Relaxed surfaces of Bi6IrO12 (R-3)

Miller indices refer to the conventional cell with roughly a = 10.2 Å, c = 9.2 Å. A slab's termination, or an adsorbate's site, needn't be the most stable one. Unless it was free, the lattice is the bulk crystal's, which may come from another functional.

A (11-20) slab (36 Bi, 6 Ir and 72 O atoms), relaxed in PBEsol:
114
Lattice="8.5626 0 0 -3.5862 12.8251 0 0 0 29.244" pbc="T T F"
Bi -0.047 4.439 7.422
Bi -1.84 10.851 7.422
O 6.67 2.757 7.682
O 4.877 9.169 7.682
Bi 7.724 0.944 8.082
O 1.47 5.777 8.141
Bi 5.93 7.357 8.082
O -0.323 12.189 8.14
O 0.847 2.747 8.238
O -0.946 9.159 8.238
O 4.138 6.23 8.624
O 2.345 12.643 8.624
Bi 5.027 3.652 8.768
Bi 3.234 10.065 8.768
O -1.375 5.199 8.862
O -3.168 11.611 8.862
O 3.951 1.787 9.269
O 2.158 8.2 9.269
Ir 2.497 6.327 9.647
Ir 0.704 12.739 9.647
O 8.187 1.108 10.149
O 2.852 4.459 10.129
O 6.394 7.521 10.15
O 1.059 10.871 10.129
Bi 1.715 2.514 10.246
Bi -0.078 8.926 10.246
O 5.859 3.568 10.722
O 4.066 9.981 10.722
O 2.713 0.044 10.788
O 0.92 6.457 10.788
Bi -1.063 5.409 11.043
Bi -2.857 11.822 11.043
O 5.297 0.361 11.253
O 3.504 6.774 11.253
O 0.053 3.56 11.439
O -1.74 9.972 11.439
Bi 6.924 1.85 11.856
Bi 5.131 8.262 11.856
Bi 4.123 4.486 12.331
Bi 2.33 10.899 12.331
O 2.436 2.78 12.66
O 0.642 9.192 12.66
O 5.721 6.022 13.032
O 3.928 12.434 13.032
Bi 3.553 0.905 13.106
Bi 1.759 7.317 13.106
O 5.216 2.76 13.325
O 3.423 9.173 13.325
O -0.233 6.252 13.47
O -2.026 12.665 13.471
Bi 0.819 3.815 13.826
Bi -0.974 10.227 13.826
O 2.797 5.225 13.944
O 1.004 11.638 13.944
O -0.325 1.868 14.158
O -2.118 8.28 14.158
Ir 0 0 14.622
Ir -1.793 6.413 14.622
O 7.095 4.545 15.086
O 5.301 10.958 15.086
O 3.972 1.187 15.3
O 2.179 7.6 15.3
Bi 5.95 2.598 15.418
Bi 4.157 9.01 15.418
O 7.003 0.16 15.773
O 5.21 6.573 15.774
O 1.553 3.652 15.919
O -0.24 10.065 15.919
Bi 3.217 5.508 16.138
Bi 1.424 11.921 16.138
O 1.049 0.391 16.212
O -0.744 6.803 16.212
O 4.334 3.633 16.584
O 2.541 10.045 16.584
Bi 2.646 1.926 16.913
Bi 0.853 8.339 16.913
Bi -0.155 4.563 17.388
Bi -1.948 10.975 17.388
O 6.717 2.853 17.805
O 4.924 9.265 17.805
O 1.472 6.051 17.991
O -0.321 12.464 17.991
Bi 7.833 1.003 18.201
Bi 6.04 7.416 18.201
O 0.911 2.844 18.522
O 4.057 6.368 18.456
O -0.883 9.257 18.522
O 2.263 12.781 18.456
Bi 5.055 3.899 18.998
Bi 3.262 10.311 18.998
O 3.917 1.954 19.115
O -1.418 5.305 19.094
O 2.124 8.367 19.115
O -3.211 11.717 19.095
Ir 4.272 0.086 19.597
Ir 2.479 6.498 19.597
O 2.819 4.625 19.975
O 1.026 11.038 19.975
O 8.144 1.214 20.382
O 6.351 7.627 20.382
Bi 1.742 2.76 20.476
Bi -0.051 9.173 20.476
O 2.631 0.182 20.62
O 0.838 6.595 20.62
O 5.923 3.666 21.006
O 4.13 10.078 21.006
O 5.299 0.636 21.104
O 3.506 7.048 21.103
Bi -0.954 5.469 21.162
Bi -2.747 11.881 21.162
O 0.099 3.656 21.562
O -1.694 10.068 21.562
Bi 6.816 1.974 21.822
Bi 5.023 8.386 21.822

A (0001) slab (24 Bi, 4 Ir and 48 O atoms), relaxed in PBEsol:
76
Lattice="10.1993 0 0 5.0997 8.8329 0 0 0 25.8754" pbc="T T F"
O 10.606 1.571 7.279
O 6.257 7.695 7.279
O 13.735 8.4 7.279
O 4.461 1.101 7.831
O 7.015 3.313 7.831
O 3.823 4.419 7.831
Bi 6.57 1.164 8.073
Bi 2.823 2.561 8.073
Bi 5.906 5.108 8.073
Ir 0 0 8.196
Bi 9.395 3.368 8.373
Bi 12.784 6.452 8.373
Bi 8.419 7.846 8.373
O 11.454 3.917 9.004
O 7.864 5.788 9.004
O 11.28 7.961 9.004
O 1.722 0.319 9.285
O 9.062 1.331 9.285
O 4.515 7.182 9.285
O 6.234 1.632 10.248
O 3.396 2.618 10.248
O 5.668 4.583 10.248
O 9.205 3.846 10.507
O 12.465 6.049 10.507
O 8.928 7.771 10.507
Bi 11.888 4.01 11.145
Bi 7.728 5.366 11.145
Bi 10.982 8.291 11.145
Ir 5.1 2.944 11.298
Bi 2.308 0.442 11.483
Bi 8.662 1.778 11.483
Bi 4.328 6.613 11.483
O 10.811 1.87 11.836
O 6.413 7.368 11.836
O 13.374 8.428 11.836
O 4.719 1.369 12.298
O 6.654 3.402 12.298
O 3.926 4.061 12.298
O 11.373 4.771 13.579
O 8.645 5.431 13.579
O 10.58 7.464 13.579
O 1.925 0.405 14.041
O 8.886 1.465 14.041
O 4.488 6.963 14.041
Bi 10.971 2.22 14.394
Bi 6.637 7.055 14.394
Bi 12.991 8.391 14.394
Ir 10.199 5.889 14.578
Bi 4.317 0.542 14.731
Bi 7.571 3.468 14.731
Bi 3.411 4.823 14.731
O 6.371 1.062 15.37
O 2.833 2.784 15.37
O 6.094 4.987 15.37
O 9.63 4.25 15.628
O 11.902 6.215 15.628
O 9.065 7.2 15.628
O 10.784 1.651 16.592
O 6.237 7.501 16.592
O 13.577 8.514 16.592
O 4.018 0.872 16.872
O 7.435 3.044 16.872
O 3.845 4.917 16.872
Bi 6.88 0.987 17.504
Bi 2.515 2.381 17.504
Bi 5.904 5.465 17.504
Ir 0 0 17.681
Bi 9.392 3.725 17.803
Bi 12.476 6.272 17.803
Bi 8.729 7.669 17.803
O 11.476 4.414 18.046
O 8.283 5.52 18.046
O 10.838 7.732 18.046
O 1.564 0.433 18.598
O 9.042 1.138 18.598
O 4.693 7.262 18.598

A (21-31) slab (48 Bi, 8 Ir and 96 O atoms), relaxed in PBEsol:
152
Lattice="13.3171 0 0 -3.1997 13.3794 0 0 0 27.6858" pbc="T T F"
O -0.269 4.425 7.655
O 6.39 4.425 7.655
O -1.21 9.651 8.218
O 5.449 9.651 8.218
O 2.199 7.865 8.498
O 8.857 7.865 8.498
O 1.954 0.42 8.568
O 8.612 0.42 8.568
Bi -0.177 11.653 8.907
Bi 6.482 11.653 8.907
Bi 3.363 2.006 9.105
Bi 10.022 2.006 9.105
O 1.902 3.665 9.131
O 8.56 3.665 9.131
Bi 6.592 0.094 9.185
Bi 13.251 0.094 9.185
O 5.977 2.146 9.187
O 12.636 2.146 9.187
Bi 3.002 5.819 9.2
Bi 9.661 5.819 9.2
Bi 3.467 9.473 9.219
Bi 10.125 9.473 9.219
Ir -0.026 3.981 9.331
Ir 6.632 3.981 9.331
Bi 0.068 8.086 9.255
Bi 6.726 8.086 9.255
O 4.748 4.312 9.796
O 11.407 4.312 9.796
O 0.663 5.744 9.848
O 7.321 5.744 9.848
O 4.511 7.71 9.883
O 11.17 7.71 9.883
O -1.897 11.583 10.125
O 4.762 11.583 10.125
O 1.02 13.111 10.103
O 7.679 13.111 10.103
O 0.771 10.063 10.226
O 7.43 10.063 10.226
O 3.043 2.005 11.207
O 9.702 2.005 11.207
O 0.048 0.35 11.3
O 6.706 0.35 11.3
O 0.159 3.629 11.284
O 6.817 3.628 11.284
O 3.132 5.925 11.383
O 9.79 5.925 11.383
O 0.406 7.907 11.607
O 7.065 7.907 11.607
O 2.909 9.325 11.664
O 9.568 9.325 11.664
Bi 4.397 3.937 12.098
Bi 11.056 3.938 12.098
Bi 4.361 0.211 12.201
Bi 11.019 0.211 12.201
Bi 4.576 7.703 12.19
Bi 11.234 7.703 12.19
Ir 1.04 9.686 12.17
Ir 7.699 9.686 12.17
Bi 1.033 5.629 12.264
Bi 7.692 5.628 12.264
Bi -2.357 11.648 12.284
Bi 4.302 11.648 12.284
Bi 1.095 1.981 12.513
Bi 7.754 1.981 12.513
O -0.859 9.978 12.593
O 5.799 9.978 12.593
O 1.644 11.449 12.694
O 8.302 11.449 12.694
O -0.889 13.196 12.903
O 5.769 13.196 12.903
O -1.248 5.66 13.068
O 5.41 5.66 13.068
O 2.386 3.853 13.204
O 9.045 3.853 13.204
O 5.488 2.471 13.647
O 12.147 2.471 13.647
O 1.17 9.191 14.039
O 7.829 9.191 14.039
O 4.272 7.809 14.482
O 10.931 7.809 14.482
O 1.248 6.002 14.618
O 7.907 6.002 14.618
O -2.31 11.846 14.783
O 4.348 11.846 14.783
O 5.015 0.213 14.992
O 11.673 0.213 14.992
O 0.859 1.685 15.093
O 7.518 1.685 15.093
Bi -1.095 9.682 15.172
Bi 5.563 9.682 15.172
Bi 2.357 0.015 15.401
Bi 9.015 0.015 15.401
Bi -1.033 6.034 15.422
Bi 5.625 6.034 15.422
Ir 5.619 1.977 15.516
Ir 12.277 1.977 15.516
Bi 2.083 3.959 15.496
Bi 8.741 3.959 15.496
Bi 2.298 11.452 15.485
Bi 8.956 11.452 15.485
Bi 2.261 7.725 15.588
Bi 8.92 7.725 15.588
O 3.749 2.337 16.022
O 10.408 2.337 16.022
O -0.406 3.756 16.079
O 6.252 3.756 16.079
O 3.527 5.738 16.302
O 10.185 5.738 16.302
O -0.159 8.034 16.402
O 6.5 8.034 16.402
O -0.048 11.312 16.386
O 6.611 11.312 16.386
O 3.615 9.658 16.479
O 10.274 9.658 16.479
O 5.887 1.6 17.46
O 12.546 1.6 17.46
O 1.897 0.08 17.561
O 8.555 0.08 17.561
O 2.438 11.931 17.583
O 9.097 11.931 17.583
O 2.147 3.953 17.803
O 8.806 3.953 17.803
O -0.663 5.919 17.838
O 5.996 5.919 17.838
O 1.91 7.351 17.889
O 8.569 7.351 17.889
Bi -0.068 3.577 18.431
Bi 6.591 3.577 18.431
Ir 0.026 7.681 18.354
Ir 6.685 7.681 18.354
Bi 3.192 2.189 18.467
Bi 9.85 2.19 18.467
Bi 3.657 5.843 18.486
Bi 10.315 5.843 18.486
O 0.681 9.517 18.498
O 7.34 9.517 18.498
Bi 0.066 11.568 18.501
Bi 6.725 11.568 18.501
O -1.902 7.997 18.554
O 4.757 7.997 18.554
Bi 3.295 9.657 18.58
Bi 9.954 9.657 18.58
Bi 0.177 0.01 18.779
Bi 6.836 0.01 18.779
O -1.954 11.243 19.118
O 4.705 11.243 19.118
O 4.46 3.798 19.188
O 11.118 3.798 19.188
O 1.21 2.011 19.468
O 7.868 2.011 19.468
O 0.269 7.238 20.031
O 6.927 7.238 20.031

A (10-10) slab (48 Bi, 8 Ir and 96 O atoms), relaxed in PBEsol with the first 56 atoms held:
152
Lattice="10.1993 0 0 0 18.6491 0 0 0 27.697" pbc="T T F"
Bi 5.87 3.217 11.634
Bi 5.87 12.541 11.634
Bi 7.907 0.108 11.943
Bi 7.907 9.433 11.943
O 8.261 2.552 12.02
O 8.606 7.262 11.969
O 8.261 11.877 12.02
O 8.606 16.586 11.969
Ir 0 6.216 12.376
Ir 0 15.541 12.376
O 1.938 0.556 12.732
O 1.938 9.881 12.732
Bi 2.292 3 12.81
O 1.594 5.171 12.784
Bi 2.292 12.324 12.81
O 1.594 14.495 12.784
Bi 4.329 9.216 13.119
Bi 4.329 18.541 13.119
O 4.439 6.772 13.464
O 4.439 16.097 13.464
O 9.049 5.171 13.553
Bi 6.621 6.325 13.552
O 9.049 14.495 13.553
Bi 6.621 15.649 13.552
O 4.656 2.063 13.737
O 4.656 11.387 13.737
O 6.377 8.769 13.82
O 6.377 18.093 13.82
O 8.922 0.556 13.877
O 8.922 9.881 13.877
O 0.444 7.262 13.96
O 0.444 16.586 13.96
Bi 8.678 3 14.145
O 6.25 4.154 14.144
Bi 8.678 12.324 14.145
O 6.25 13.478 14.144
O 0.661 2.552 14.233
O 0.661 11.877 14.233
Bi 0.771 0.108 14.578
Bi 0.771 9.433 14.578
O 3.506 4.154 14.913
Bi 2.807 6.325 14.887
O 3.506 13.478 14.913
Bi 2.807 15.649 14.887
O 3.161 8.769 14.964
O 3.161 18.093 14.964
Ir 5.1 3.108 15.321
Ir 5.1 12.433 15.321
O 6.693 2.063 15.728
O 7.038 6.772 15.677
O 6.693 11.387 15.728
O 7.038 16.097 15.677
Bi 7.392 9.216 15.754
Bi 7.392 18.541 15.754
Bi 9.429 6.108 16.063
Bi 9.429 15.432 16.063
Bi 4.405 6.266 7.45
Bi 4.405 15.591 7.45
O 4.446 3.653 7.616
O 4.446 12.977 7.616
Bi 6.45 3.172 7.797
Bi 6.45 12.496 7.797
O 6.325 5.683 8.044
O 6.325 15.008 8.044
O 4.581 8.268 8.1
O 4.581 17.592 8.1
O 6.105 1.168 8.463
O 6.105 10.493 8.463
Bi 2.881 3.243 9.036
O 3.168 5.691 9.049
Bi 2.881 12.568 9.036
O 3.168 15.015 9.049
O 3.469 1.158 9.336
O 3.469 10.482 9.335
Ir 5.052 0.048 9.583
Ir 5.052 9.373 9.583
O 7.013 3.633 9.775
O 7.013 12.958 9.775
Bi 7.371 6.24 9.912
Bi 7.371 15.565 9.913
O 6.595 8.299 10.035
O 6.594 17.623 10.035
Bi 9.428 2.943 10.28
Bi 9.428 12.268 10.28
O 9.581 0.612 10.587
O 9.581 9.937 10.587
Bi 1.495 0.072 10.662
Bi 1.495 9.397 10.662
O 3.908 8.323 10.771
O 3.907 17.648 10.771
O 1.275 2.59 10.907
O 3.834 3.705 10.88
O 9.663 5.085 10.894
O 1.275 11.915 10.908
O 3.834 13.029 10.88
O 9.663 14.409 10.894
O 5.52 1.06 11.18
Bi 3.447 6.169 11.168
O 5.52 10.384 11.18
Bi 3.447 15.493 11.168
O 5.849 5.697 11.293
O 1.215 7.25 11.271
O 5.849 15.021 11.293
O 1.215 16.575 11.271
O 3.885 2.074 16.426
O 9.45 3.628 16.404
O 3.885 11.399 16.426
O 9.45 12.952 16.404
Bi 1.653 3.156 16.529
O 9.779 8.265 16.517
Bi 1.653 12.48 16.529
O 9.779 17.589 16.517
O 5.636 4.24 16.803
O 1.265 5.62 16.817
O 3.825 6.734 16.789
O 5.636 13.564 16.803
O 1.265 14.944 16.817
O 3.825 16.059 16.789
O 1.192 1.002 16.926
O 1.192 10.326 16.926
Bi 3.605 9.252 17.035
Bi 3.605 18.577 17.035
O 5.718 8.712 17.11
O 5.718 18.037 17.11
Bi 5.871 6.381 17.417
Bi 5.871 15.706 17.417
O 8.705 1.026 17.662
O 8.704 10.35 17.662
Bi 7.928 3.084 17.784
Bi 7.928 12.409 17.784
O 8.286 5.691 17.922
O 8.286 15.016 17.922
Ir 0.048 9.276 18.114
Ir 0.048 18.601 18.114
O 1.63 8.167 18.362
O 1.63 17.491 18.361
O 1.931 3.634 18.648
O 1.931 12.958 18.648
Bi 2.218 6.081 18.661
Bi 2.218 15.406 18.661
O 9.194 8.156 19.234
O 9.194 17.481 19.234
O 0.519 1.057 19.597
O 0.518 10.381 19.597
O 8.974 3.641 19.653
O 8.974 12.966 19.653
Bi 8.849 6.153 19.9
Bi 8.849 15.477 19.9
O 0.653 5.672 20.081
O 0.654 14.996 20.081
Bi 0.695 3.058 20.247
Bi 0.695 12.383 20.247
